Relaxed structures: I-4 BAsO4(100) on Fd-3m C(111)

2 cells of BAsO4(100) on 11 of C(111), with [001] along [2-31]; the film is strained by +3.2% and −3.5% in the plane and +0.7% along its normal. The learned potential PET-MAD placed the film on the substrate, for up to three pairs of terminations. DFT then relaxed up to 6 Å on each side of the interface, with the rest of the substrate held and the rest of the film rigid, and the same atoms of each slab alone.

The interface (18 As, 18 B, 154 C, 11 H and 72 O atoms), relaxed in r2SCAN+rVV10:
273
Lattice="-1.2582 6.5379 0 -8.8076 -2.1793 0 0 0 50.4" pbc="T T F"
H -7.548 -1.453 7.464
H -8.806 0.726 7.464
H -6.29 0.726 7.464
H -3.773 0.726 7.464
H -1.257 0.726 7.464
H -7.548 2.905 7.464
H -5.031 2.905 7.464
H -2.515 2.905 7.464
H -6.29 5.085 7.464
H -3.773 5.085 7.464
H -1.257 5.085 7.464
C -7.549 -1.453 8.564
C -8.807 0.726 8.564
C -6.291 0.726 8.564
C -3.774 0.726 8.564
C -1.258 0.726 8.564
C -7.549 2.905 8.564
C -5.032 2.905 8.564
C -2.516 2.905 8.564
C -6.291 5.085 8.564
C -3.774 5.085 8.564
C -1.258 5.085 8.564
C -8.807 -0.727 9.048
C -6.29 -0.727 9.048
C -3.774 -0.727 9.048
C -7.549 1.452 9.048
C -5.032 1.452 9.048
C -2.516 1.452 9.048
C -8.807 3.631 9.048
C -6.29 3.631 9.048
C -3.774 3.631 9.048
C -1.258 3.631 9.048
C -2.516 5.811 9.048
C -8.807 -0.727 10.59
C -6.291 -0.727 10.59
C -3.775 -0.727 10.59
C -7.549 1.452 10.59
C -5.033 1.452 10.59
C -2.516 1.452 10.59
C -8.807 3.632 10.59
C -6.291 3.632 10.59
C -3.775 3.632 10.59
C -1.258 3.632 10.59
C -2.516 5.811 10.59
C -7.549 -0.001 11.102
C -5.033 -0.001 11.102
C -2.516 -0.001 11.102
C 0 0 11.102
C -8.807 2.179 11.102
C -6.291 2.179 11.102
C -3.774 2.179 11.102
C -1.258 2.179 11.102
C -7.549 4.358 11.102
C -5.033 4.358 11.102
C -2.516 4.358 11.102
C -7.549 0 12.64
C -5.033 0 12.64
C -2.517 0 12.64
C 0 0 12.64
C -8.808 2.179 12.64
C -6.291 2.179 12.64
C -3.775 2.179 12.64
C -1.258 2.179 12.64
C -7.549 4.359 12.64
C -5.033 4.359 12.64
C -2.517 4.359 12.64
C -7.549 -1.453 13.153
C -8.808 0.726 13.153
C -6.291 0.726 13.153
C -3.775 0.726 13.153
C -1.258 0.726 13.153
C -7.549 2.906 13.153
C -5.033 2.906 13.153
C -2.517 2.906 13.153
C -6.291 5.085 13.153
C -3.775 5.085 13.153
C -1.258 5.085 13.153
C -7.549 -1.453 14.694
C -8.808 0.726 14.694
C -6.291 0.726 14.694
C -3.775 0.726 14.694
C -1.258 0.726 14.694
C -7.549 2.906 14.694
C -5.033 2.906 14.694
C -2.517 2.906 14.694
C -6.291 5.085 14.694
C -3.775 5.085 14.694
C -1.258 5.085 14.694
C -8.808 -0.726 15.208
C -6.291 -0.726 15.208
C -3.775 -0.726 15.208
C -7.549 1.453 15.208
C -5.033 1.453 15.208
C -2.517 1.453 15.208
C -8.808 3.632 15.208
C -6.291 3.632 15.208
C -3.775 3.632 15.208
C -1.258 3.632 15.208
C -2.517 5.812 15.208
C -8.808 -0.726 16.749
C -6.291 -0.726 16.749
C -3.775 -0.726 16.749
C -7.549 1.453 16.749
C -5.033 1.453 16.749
C -2.517 1.453 16.749
C -8.808 3.632 16.749
C -6.291 3.632 16.749
C -3.775 3.632 16.749
C -1.258 3.632 16.749
C -2.517 5.812 16.749
C -7.549 0 17.263
C -5.033 0 17.263
C -2.517 0 17.263
C 0 0 17.263
C -8.808 2.179 17.263
C -6.291 2.179 17.263
C -3.775 2.179 17.263
C -1.258 2.179 17.263
C -7.549 4.359 17.263
C -5.033 4.359 17.263
C -2.517 4.359 17.263
C -7.55 0.002 18.802
C -5.036 0.002 18.814
C -2.517 -0.002 18.814
C -8.811 2.181 18.799
C -6.288 2.186 18.8
C -3.776 2.179 18.816
C -1.259 2.183 18.816
C -7.551 4.367 18.802
C -5.037 4.358 18.823
C -2.517 4.356 18.809
C -1.261 6.532 18.824
C -7.552 -1.453 19.295
C -8.802 0.734 19.311
C -6.295 0.737 19.302
C -3.777 0.721 19.305
C -1.26 0.733 19.312
C -7.552 2.915 19.284
C -5.032 2.904 19.343
C -2.519 2.907 19.317
C -6.297 5.092 19.301
C -3.772 5.077 19.307
C -1.26 5.071 19.345
C -7.543 2.905 20.788
C -7.546 -1.45 20.916
C -8.783 0.707 20.892
C -6.297 0.72 20.86
C -3.76 0.69 20.925
C -5.027 2.906 20.944
C -2.514 2.876 20.897
C -3.788 5.062 20.862
C -1.261 5.063 20.916
C -1.249 0.736 20.986
C -6.299 5.073 21.055
C -8.792 -0.741 21.25
C -6.294 -0.733 21.224
C -2.516 1.431 21.224
C -3.766 -0.764 21.269
C -7.537 1.494 21.328
C -5.038 1.426 21.391
C -8.8 3.622 21.371
C -6.326 3.584 21.388
C -3.741 3.637 21.379
C -1.227 3.568 21.421
C -2.536 5.789 21.437
O -5.237 1.265 22.76
O -1.263 3.339 22.813
O -8.703 3.62 22.767
O -2.616 5.732 22.791
As -7.279 2.656 23.205
As -3.611 4.235 23.484
B -9.207 0.786 23.845
B -4.486 1.516 23.895
O -3.514 2.383 24.035
O -8.076 1.422 24.242
O -0.744 1.815 24.564
O -6.604 3.501 24.592
O -2.408 4.457 24.836
O -5.092 0.733 24.883
O -7.148 -1.571 25.057
O -2.757 -0.415 25.162
B -7.323 4.191 25.679
As -8.6 -1.129 25.782
B -2.91 5.351 25.788
As -4.18 -0.141 25.998
O -6.365 5.072 26.445
O -1.931 6.299 26.394
O -7.926 3.346 26.746
O -3.573 4.654 26.951
O -8.129 -0.148 27.08
O -3.67 0.864 27.237
O -5.679 2.134 27.349
O -1.319 3.233 27.345
B -8.979 0.518 28.073
B -4.558 1.605 28.114
As -7.111 2.674 28.072
As -2.726 3.779 28.103
O -8.144 1.519 28.79
O -3.74 2.609 28.79
O -5.151 0.732 29.113
O -0.747 1.822 29.113
O -6.563 3.665 29.353
O -2.159 4.755 29.353
O -7.296 -1.681 29.577
O -2.892 -0.591 29.577
As -8.698 -1.133 30.341
As -4.295 -0.043 30.341
B -7.408 4.335 30.329
B -3.005 5.425 30.329
O -5.313 -1.205 31.03
O -0.909 -0.115 31.03
O -7.981 3.456 31.353
O -3.578 4.546 31.353
O -8.135 -0.148 31.593
O -3.732 0.941 31.593
O -5.723 2.133 31.816
O -1.319 3.223 31.816
B -8.981 0.521 32.568
B -4.577 1.611 32.568
As -7.126 2.681 32.58
As -2.722 3.771 32.58
O -8.144 1.519 33.269
O -3.74 2.609 33.269
O -5.151 0.732 33.593
O -0.747 1.822 33.593
O -6.563 3.665 33.832
O -2.159 4.755 33.832
O -7.296 -1.681 34.056
O -2.892 -0.591 34.056
As -8.698 -1.133 34.82
As -4.295 -0.043 34.82
B -7.408 4.335 34.808
B -3.005 5.425 34.808
O -5.313 -1.205 35.509
O -0.909 -0.115 35.509
O -7.981 3.456 35.832
O -3.578 4.546 35.832
O -8.135 -0.148 36.072
O -3.732 0.941 36.072
O -5.723 2.133 36.295
O -1.319 3.223 36.295
B -8.981 0.521 37.047
B -4.577 1.611 37.047
As -7.126 2.681 37.059
As -2.722 3.771 37.059
O -8.163 1.531 37.738
O -3.759 2.621 37.738
O -5.162 0.735 38.085
O -0.758 1.824 38.085
O -6.554 3.641 38.329
O -2.151 4.731 38.329
O -7.277 -1.663 38.583
O -2.874 -0.574 38.583
As -8.71 -1.145 39.297
As -4.306 -0.056 39.297
B -7.398 4.304 39.328
B -2.994 5.394 39.328
O -5.301 -1.211 40.001
O -0.897 -0.122 40.001
O -7.945 3.427 40.337
O -3.541 4.517 40.337
O -8.197 -0.09 40.548
O -3.793 1 40.548
O -5.922 1.838 41.086
O -1.518 2.928 41.086
B -8.982 0.799 41.267
B -4.578 1.888 41.267
As -7.195 2.858 41.773
As -2.791 3.948 41.773
O -8.368 1.634 42.154
O -3.965 2.724 42.154
O -6.78 3.847 42.952
O -2.376 4.936 42.952

The strained slab of I-4 BAsO4(100) alone (18 As, 18 B and 72 O atoms), relaxed in r2SCAN+rVV10:
108
Lattice="-1.2582 6.5379 0 -8.8076 -2.1793 0 0 0 34.56" pbc="T T F"
O -7.998 3.404 6.985
O -3.595 4.495 6.984
O -5.553 2.068 7.555
O -1.149 3.157 7.555
As -7.12 2.623 8.061
As -2.716 3.712 8.06
B -9.059 0.586 8.511
B -4.656 1.675 8.511
O -7.841 1.145 8.741
O -3.438 2.235 8.74
O -5.054 0.589 9.295
O -0.65 1.679 9.295
O -6.515 3.384 9.498
O -2.111 4.473 9.498
O -8.443 4.7 9.722
O -4.04 5.79 9.722
B -7.301 4.121 10.437
B -2.897 5.211 10.437
As -8.574 -1.315 10.502
As -4.17 -0.225 10.502
O -6.457 5.141 11.131
O -2.052 6.23 11.13
O -7.902 3.294 11.525
O -3.498 4.384 11.524
O -8.03 -0.328 11.758
O -3.628 0.761 11.759
O -5.62 1.979 11.99
O -1.216 3.068 11.991
B -8.882 0.353 12.731
B -4.479 1.443 12.731
As -7.036 2.516 12.738
As -2.632 3.606 12.738
O -8.051 1.35 13.433
O -3.647 2.44 13.433
O -5.058 0.562 13.756
O -0.654 1.652 13.756
O -6.47 3.496 13.996
O -2.066 4.586 13.996
O -8.461 4.688 14.22
O -4.057 5.777 14.22
As -8.605 -1.302 14.983
As -4.202 -0.213 14.983
B -7.315 4.165 14.972
B -2.912 5.255 14.972
O -6.478 5.164 15.673
O -2.074 6.253 15.673
O -7.888 3.287 15.996
O -3.485 4.376 15.996
O -8.042 -0.318 16.236
O -3.639 0.772 16.236
O -5.63 1.964 16.459
O -1.226 3.053 16.459
B -8.888 0.352 17.211
B -4.484 1.441 17.211
As -7.033 2.511 17.223
As -2.629 3.601 17.223
O -8.051 1.35 17.912
O -3.647 2.44 17.912
O -5.058 0.562 18.235
O -0.654 1.652 18.235
O -6.47 3.496 18.475
O -2.066 4.586 18.475
O -8.461 4.688 18.699
O -4.057 5.777 18.699
As -8.605 -1.302 19.462
As -4.202 -0.213 19.462
B -7.315 4.165 19.451
B -2.912 5.255 19.451
O -6.478 5.164 20.152
O -2.074 6.253 20.152
O -7.888 3.287 20.475
O -3.485 4.376 20.475
O -8.042 -0.318 20.715
O -3.639 0.772 20.715
O -5.63 1.964 20.938
O -1.226 3.053 20.938
B -8.888 0.352 21.69
B -4.484 1.441 21.69
As -7.033 2.511 21.702
As -2.629 3.601 21.702
O -8.07 1.362 22.381
O -3.666 2.451 22.381
O -5.069 0.565 22.727
O -0.665 1.655 22.727
O -6.461 3.472 22.972
O -2.058 4.562 22.972
O -8.443 4.705 23.226
O -4.039 5.795 23.226
As -8.617 -1.315 23.94
As -4.213 -0.225 23.94
B -7.304 4.135 23.971
B -2.901 5.224 23.971
O -6.467 5.157 24.643
O -2.063 6.247 24.643
O -7.852 3.258 24.98
O -3.448 4.347 24.98
O -8.104 -0.26 25.19
O -3.7 0.83 25.19
O -5.829 1.669 25.728
O -1.425 2.758 25.728
B -8.889 0.629 25.91
B -4.485 1.719 25.91
As -7.102 2.689 26.415
As -2.698 3.778 26.415
O -8.275 1.465 26.797
O -3.872 2.555 26.797
O -6.687 3.677 27.595
O -2.283 4.767 27.595
